Relaxed surfaces of BaSb2Te4 (Cmcm)

Miller indices refer to the conventional cell with roughly a = 4.4 Å, b = 14.6 Å, c = 15.4 Å. A slab's termination, or an adsorbate's site, needn't be the most stable one. Unless it was free, the lattice is the bulk crystal's, which may come from another functional.

A (001) slab (2 Ba, 4 Sb and 8 Te atoms), relaxed in r2SCAN+rVV10 with the first 5 atoms held:
14
Lattice="4.4685 0 0 2.2342 7.2185 0 0 0 29.0006" pbc="T T F"
Te 2.234 0 11.73
Sb 2.234 5.27 12.747
Te 4.468 3.329 13.441
Ba 2.234 1.558 15.559
Te 2.234 6.258 15.559
Te 4.47 1.158 7.733
Ba 4.47 5.998 8.468
Te 2.234 3.868 9.975
Sb 4.469 1.868 10.525
Te 4.47 3.471 17.648
Sb 2.231 5.585 18.429
Te 2.235 0.249 19.048
Sb 4.462 2.45 20.262
Te 2.233 4.136 21.196

A (130) slab (8 Ba, 16 Sb and 32 Te atoms), relaxed in r2SCAN+rVV10 with the first 24 atoms held:
56
Lattice="9.8505 0 0 0 15.3186 0 0 0 27.744" pbc="T T F"
Te 8.14 1.712 11.607
Te 8.14 5.948 11.607
Sb 5.197 1.017 11.923
Sb 5.197 6.642 11.923
Te 2.249 0 12.235
Te 2.249 7.659 12.235
Sb 9.152 8.676 12.546
Sb 9.152 14.302 12.546
Te 6.209 9.371 12.863
Te 6.209 13.607 12.863
Te 0.025 11.489 13.218
Ba 3.391 11.489 13.295
Ba 7.917 3.83 14.449
Te 1.433 3.83 14.526
Te 5.1 1.712 14.881
Te 5.1 5.948 14.881
Sb 2.157 1.017 15.198
Sb 2.157 6.642 15.198
Te 9.059 0 15.509
Te 9.059 7.659 15.509
Sb 6.111 8.676 15.821
Sb 6.111 14.302 15.821
Te 3.168 9.371 16.137
Te 3.168 13.607 16.137
Te 7.723 3.83 7.757
Ba 4.344 3.83 8.096
Te 1.353 1.67 8.336
Te 1.353 5.99 8.336
Sb 8.432 1.17 8.807
Sb 8.432 6.489 8.807
Te 5.144 0.258 9.004
Te 5.144 7.401 9.004
Sb 2.468 8.538 9.511
Sb 2.468 14.44 9.511
Te 9.275 9.355 9.772
Te 9.275 13.623 9.772
Te 3.266 11.489 9.887
Ba 6.599 11.489 10.085
Ba 1.106 3.83 11.102
Te 4.46 3.83 11.379
Te 6.848 11.489 16.365
Ba 0.352 11.489 16.642
Ba 4.709 3.83 17.659
Te 8.042 3.83 17.856
Te 2.034 1.696 17.972
Te 2.034 5.964 17.972
Sb 8.84 0.878 18.233
Sb 8.84 6.781 18.233
Te 6.164 7.918 18.74
Te 6.164 15.06 18.74
Sb 2.877 8.83 18.937
Sb 2.877 14.148 18.937
Te 0.105 9.329 19.408
Te 0.105 13.649 19.408
Ba 6.965 11.489 19.648
Te 3.586 11.489 19.987

A (001) slab (4 Ba, 8 Sb and 16 Te atoms), relaxed in r2SCAN+rVV10 with the first 12 atoms held:
28
Lattice="4.4685 0 0 0 14.4369 0 0 0 31.1186" pbc="T T F"
Sb 2.234 5.27 12.747
Sb 0 12.489 12.747
Te 0 3.329 13.441
Te 2.234 10.547 13.441
Ba 2.234 1.558 15.559
Te 2.234 6.258 15.559
Ba 0 8.777 15.559
Te 0 13.476 15.559
Te 0 3.329 17.677
Te 2.234 10.547 17.677
Sb 2.234 5.27 18.372
Sb 0 12.489 18.372
Te 2.234 8.45 7.673
Ba 0 6.184 8.744
Te 2.234 3.77 9.876
Te 0 11.332 9.881
Sb 2.234 9.429 10.324
Sb 0 1.938 10.993
Te 0 7.268 11.984
Te 2.234 0.178 12.149
Te 0 7.396 18.969
Te 2.234 0.05 19.135
Sb 2.234 9.156 20.126
Sb 0 2.21 20.795
Te 2.234 4.114 21.237
Te 0 10.988 21.243
Ba 2.234 13.402 22.375
Te 0 1.232 23.446

A (131) slab (8 Ba, 16 Sb and 32 Te atoms), relaxed in r2SCAN+rVV10 with the first 17 atoms held:
56
Lattice="9.8505 0 0 3.0405 15.6647 0 0 0 28.2354" pbc="T T F"
Te 8.14 4.236 11.988
Sb 5.197 4.85 12.442
Te 2.249 5.779 12.959
Sb 9.152 6.708 13.477
Te 6.209 7.321 13.931
Ba 7.917 1.571 14.324
Te 8.14 15.074 14.304
Te 1.433 1.555 14.399
Sb 5.197 14.329 14.468
Te 12.1 13.269 14.56
Te 9.875 9.318 14.722
Sb 9.152 12.209 14.653
Ba 3.391 9.302 14.797
Te 6.209 11.464 14.817
Te 5.1 3.552 15.19
Sb 2.157 4.165 15.644
Te 9.059 5.094 16.162
Te 7.823 2.901 7.626
Te 1.727 0.698 8.068
Ba 4.443 2.845 8.126
Te 7.133 10.613 8.071
Te 8.516 14.913 8.133
Sb 8.858 0.186 8.238
Sb 6.113 13.242 8.324
Te 2.811 12.722 8.362
Te 1.274 4.899 8.605
Ba 10.449 10.235 8.816
Sb 8.313 5.194 9.28
Te 5.129 6.164 9.665
Sb 2.419 6.912 10.323
Te 9.17 7.843 10.84
Sb 8.524 14.925 11.012
Te 8.481 0.109 11.056
Ba 1.249 2.397 11.081
Sb 2.616 12.699 11.152
Te 5.811 13.529 11.152
Te 4.599 2.16 11.348
Te 3.17 9.866 11.366
Ba 6.571 10.01 11.385
Te 9.571 12.15 11.467
Sb 6.035 5.931 16.822
Te 3.111 6.7 17.14
Te 5.141 14.407 17.29
Sb 12.085 13.393 17.383
Ba 4.842 0.896 17.512
Te 9.219 12.385 17.604
Te 8.207 0.865 17.663
Sb 6.084 11.207 17.68
Te 3.225 10.739 18.001
Ba 9.989 8.793 18.053
Te 2.015 2.861 18.235
Te 6.622 8.516 18.42
Sb 8.686 3.534 18.578
Te 5.97 4.166 19.142
Sb 2.607 5.321 19.608
Te 9.945 6.111 20.275

A (023) slab (12 Ba, 24 Sb and 48 Te atoms), relaxed in r2SCAN+rVV10 with the first 30 atoms held:
84
Lattice="8.9369 0 0 2.2342 26.5258 0 0 0 28.306" pbc="T T F"
Te 2.234 11.786 12.069
Te 6.703 11.786 12.069
Te 4.468 15.492 12.594
Te 8.937 15.492 12.594
Te 2.234 19.107 12.556
Te 6.703 19.107 12.556
Te 2.234 23.832 13.304
Te 6.703 23.832 13.304
Sb 4.468 25.818 13.858
Sb 8.937 25.818 13.858
Sb 4.468 12.789 14.024
Sb 8.937 12.789 14.024
Ba 4.468 21.163 14.011
Ba 8.937 21.163 14.011
Te 4.468 1.47 14.153
Te 8.937 1.47 14.153
Ba 2.234 8.302 14.295
Ba 6.703 8.302 14.295
Sb 2.234 16.676 14.282
Sb 6.703 16.676 14.282
Sb 2.234 3.648 14.448
Sb 6.703 3.648 14.448
Te 4.468 5.634 15.002
Te 8.937 5.634 15.002
Te 2.234 13.973 15.712
Te 6.703 13.973 15.712
Te 4.468 10.359 15.75
Te 8.937 10.359 15.75
Te 4.468 17.679 16.237
Te 8.937 17.679 16.237
Te 8.939 13.24 8.049
Te 4.511 13.136 8.135
Te 8.919 5.478 8.243
Te 6.833 9.578 8.24
Te 2.277 9.648 8.313
Te 4.443 17.683 8.905
Te 8.974 17.783 8.925
Sb 7.137 7.032 9.646
Sb 8.956 11.073 9.746
Sb 4.533 10.927 9.829
Sb 2.361 19.35 9.752
Sb 6.878 19.621 9.82
Sb 2.274 7.337 10.032
Ba 2.263 14.908 9.961
Ba 6.705 14.939 9.979
Ba 8.871 2.508 10.444
Te 8.857 21.868 10.402
Te 4.349 26.244 10.418
Te 4.504 21.937 10.486
Sb 6.742 23.832 10.455
Sb 2.343 24.194 10.464
Te 9.01 26.221 10.505
Ba 4.447 2.146 10.806
Te 8.963 8.209 11.575
Te 4.408 8.195 11.697
Te 2.248 4.528 11.781
Te 6.585 4.566 11.821
Te 4.586 24.899 16.485
Te 8.923 24.938 16.525
Te 6.763 21.27 16.609
Te 2.208 21.256 16.731
Ba 4.49 0.794 17.5
Te 2.161 3.244 17.801
Sb 8.829 5.271 17.842
Te 6.668 7.529 17.82
Ba 0.066 0.431 17.862
Te 6.822 3.221 17.888
Sb 4.429 5.634 17.851
Te 2.314 7.597 17.904
Ba 4.467 14.526 18.327
Ba 8.908 14.557 18.345
Sb 8.897 22.129 18.274
Sb 4.293 9.844 18.486
Sb 6.638 18.538 18.477
Sb 8.81 10.115 18.554
Sb 2.215 18.392 18.56
Sb 4.034 22.434 18.66
Te 2.197 11.683 19.381
Te 6.728 11.783 19.401
Te 8.895 19.817 19.993
Te 4.338 19.887 20.066
Te 2.252 23.987 20.063
Te 6.66 16.329 20.171
Te 2.232 16.226 20.257

A (110) slab (6 Ba, 12 Sb and 24 Te atoms), relaxed in r2SCAN+rVV10 with the first 14 atoms held:
42
Lattice="7.5563 0 0 0 15.3186 0 0 0 28.0379" pbc="T T F"
Te 7.153 3.83 12.169
Sb 0.54 1.017 12.461
Sb 0.54 6.642 12.461
Te 1.859 9.371 12.869
Te 1.859 13.607 12.869
Ba 4.086 3.83 13.558
Te 5.574 0 14.019
Te 5.574 7.659 14.019
Ba 7.063 11.489 14.48
Te 1.734 1.712 15.169
Te 1.734 5.948 15.169
Sb 3.053 8.676 15.577
Sb 3.053 14.302 15.577
Te 3.996 11.489 15.869
Te 1.489 3.83 7.671
Sb 1.778 0.976 8.583
Sb 1.778 6.683 8.583
Te 3.246 9.366 8.624
Te 3.246 13.612 8.624
Ba 5.855 3.83 9.101
Te 6.831 0.312 9.758
Te 6.831 7.348 9.758
Ba 0.996 11.489 10.07
Te 3.143 1.726 10.94
Te 3.143 5.933 10.94
Sb 4.256 8.808 11.249
Sb 4.256 14.17 11.249
Te 5.46 11.489 11.497
Te 5.689 3.83 16.541
Sb 6.892 1.149 16.788
Sb 6.892 6.511 16.788
Te 0.45 9.385 17.097
Te 0.45 13.593 17.097
Ba 2.596 3.83 17.967
Te 4.318 7.971 18.28
Te 4.318 15.007 18.28
Ba 5.294 11.489 18.937
Te 0.346 1.706 19.413
Te 0.346 5.953 19.413
Sb 1.814 8.635 19.455
Sb 1.814 14.343 19.455
Te 2.104 11.489 20.366

A (111) slab (6 Ba, 12 Sb and 24 Te atoms), relaxed in r2SCAN+rVV10 with the first 14 atoms held:
42
Lattice="7.5563 0 0 1.3212 15.9023 0 0 0 27.6473" pbc="T T F"
Te 1.859 11.698 12.012
Te 1.734 3.702 12.172
Sb 8.096 14.436 12.351
Te 5.832 1.321 12.825
Ba 7.063 9.225 12.995
Sb 3.053 6.221 13.297
Te 5.574 13.038 13.579
Sb 6.775 3.952 13.861
Ba 2.765 0.948 14.164
Te 3.996 8.852 14.334
Sb 3.053 11.64 14.807
Te 0.538 6.471 14.987
Te 1.734 14.378 15.147
Te 4.253 4.514 15.635
Te 3.419 12.766 7.864
Te 2.932 4.701 7.984
Te 7.263 2.373 8.279
Sb 1.935 15.082 8.535
Ba 8.407 10.879 8.926
Sb 4.136 6.952 9.336
Te 6.942 14.184 9.467
Sb 0.599 4.605 9.613
Ba 4.266 2.123 9.925
Te 5.401 9.912 10.086
Te 1.828 7.634 10.756
Sb 4.445 12.532 10.805
Te 3.154 15.492 11.056
Te 5.478 5.651 11.452
Te 0.445 2.638 16.076
Te 8.099 10.54 16.078
Sb 6.953 13.545 16.768
Te 4.352 0.172 17.164
Ba 5.516 7.899 17.216
Te 4.413 11.391 17.512
Sb 1.512 5.084 17.606
Sb 5.175 3.173 18.01
Ba 1.142 0.16 18.297
Sb 1.972 10.399 18.534
Te 2.552 7.608 18.939
Te 6.732 5.292 19.273
Te 8.159 13.406 19.252
Te 2.824 3.298 19.546
